Relaxed surfaces of Te3Y2S2Se2Sc2 (P2/m)

Miller indices refer to the conventional cell with roughly a = 5.4 Å, b = 4.1 Å, c = 14.7 Å, beta = 94.7°. A slab's termination, or an adsorbate's site, needn't be the most stable one. Unless it was free, the lattice is the bulk crystal's, which may come from another functional.

A (101) slab (6 S, 6 Sc, 6 Se, 9 Te and 6 Y atoms), relaxed in r2SCAN with the first 11 atoms held:
33
Lattice="4.104 0 0 0 15.8385 0 0 0 28.6127" pbc="T T F"
Se 0 4.788 12.651
S 2.052 11.409 12.927
Y 2.052 2.954 13.348
Sc 0 9.88 13.538
Te 0 14.596 13.722
Te 2.052 7.919 14.306
Te 0 1.242 14.891
Sc 0 5.959 15.075
Y 2.052 12.884 15.264
S 2.052 4.43 15.686
Se 0 11.051 15.962
Se 0 1.603 8.019
S 2.052 8.932 8.06
Te 0 12.339 8.094
Sc 0 7.725 8.849
Te 2.052 5.401 9.032
Y 2.052 0.134 9.123
Sc 0 3.512 10.003
Y 2.052 10.948 10.039
Te 0 13.88 10.459
S 2.052 2.059 10.895
Se 0 9.167 10.976
Se 0 6.671 17.636
S 2.052 13.78 17.718
Te 0 1.958 18.154
Y 2.052 4.891 18.574
Sc 0 12.327 18.61
Y 2.052 15.704 19.489
Te 2.052 10.437 19.58
Sc 0 8.113 19.764
Te 0 3.5 20.518
S 2.052 6.906 20.553
Se 0 14.236 20.593

A (001) slab (4 S, 4 Sc, 4 Se, 6 Te and 4 Y atoms), relaxed in r2SCAN with the first 12 atoms held:
22
Lattice="6.7678 0 0 1.7905 6.5267 0 0 0 30.0187" pbc="T T F"
S 7.482 3.125 12.196
S 4.994 6.389 12.196
Se 4.096 3.124 13.649
Se 8.375 6.387 13.649
Sc 1.961 1.496 13.842
Sc 6.24 4.759 13.842
Te 7.477 3.121 15.948
Te 4.988 6.385 15.948
Sc 1.946 1.484 18.054
Sc 6.225 4.747 18.054
Se 4.09 3.119 18.247
Se 8.369 6.382 18.247
Te 6.243 4.761 8.116
Te 4.316 3.291 9.421
Te 8.171 6.231 9.42
Y 5.341 1.493 11.707
Y 2.853 4.756 11.707
S 7.473 3.118 19.683
S 4.984 6.382 19.683
Y 5.419 1.375 20.178
Y 2.759 4.862 20.178
Te 8.367 6.38 22.35

A (100) slab (4 S, 4 Sc, 4 Se, 6 Te and 4 Y atoms), relaxed in r2SCAN with the first 10 atoms held:
22
Lattice="4.104 0 0 0 14.7261 0 0 0 24.4528" pbc="T T F"
Y 2.052 11.622 10.35
Se 0 9.661 10.383
Se 0 5.065 10.521
Y 2.052 3.104 10.554
Te 0 0.97 11.424
S 2.052 11.199 13.029
Te 2.052 7.449 13.142
Sc 0 9.554 13.084
Sc 0 5.344 13.199
S 2.052 3.698 13.254
Te 2.052 7.241 7.263
S 2.052 10.876 7.689
Sc 0 9.407 7.842
S 2.052 3.63 7.897
Sc 0 5.134 7.962
Te 0 13.776 9.426
Te 0 14.186 15.321
Y 2.052 11.843 15.543
Y 2.052 3.29 15.835
Se 0 10.033 15.771
Se 0 5.131 15.893
Te 0 1.387 17.299

A (001) slab (6 S, 6 Sc, 6 Se, 9 Te and 6 Y atoms), relaxed in r2SCAN:
33
Lattice="6.7678 0 0 -0.6981 9.79 0 0 0 31.8961" pbc="T T F"
Te 2.326 8.225 8.991
Te 1.218 5.72 9.357
Te 5.339 9.382 9.401
Y 0.42 8.019 11.411
Y 5.462 1.289 11.795
Y 2.759 4.902 11.838
S 0.711 3.101 12.175
S 4.961 6.381 12.18
S 2.508 9.68 12.292
Se 4.104 3.107 13.505
Se 1.525 6.481 13.645
Se 5.98 9.531 13.651
Sc 1.976 1.481 13.847
Sc 6.191 4.772 13.8
Sc 3.759 8.012 13.859
Te 0.727 3.169 15.94
Te 2.5 9.648 15.948
Te 4.97 6.337 15.956
Sc 1.938 1.494 18.037
Sc 3.721 8.025 18.049
Sc 6.274 4.734 18.096
Se 5.787 9.765 18.245
Se 4.172 3.025 18.251
Se 1.593 6.399 18.391
S 2.491 9.616 19.604
S 0.737 3.125 19.716
S 4.986 6.405 19.721
Y 2.939 4.604 20.058
Y 0.235 8.217 20.101
Y 5.277 1.487 20.485
Te 0.359 0.124 22.495
Te 4.479 3.786 22.539
Te 3.371 1.281 22.905
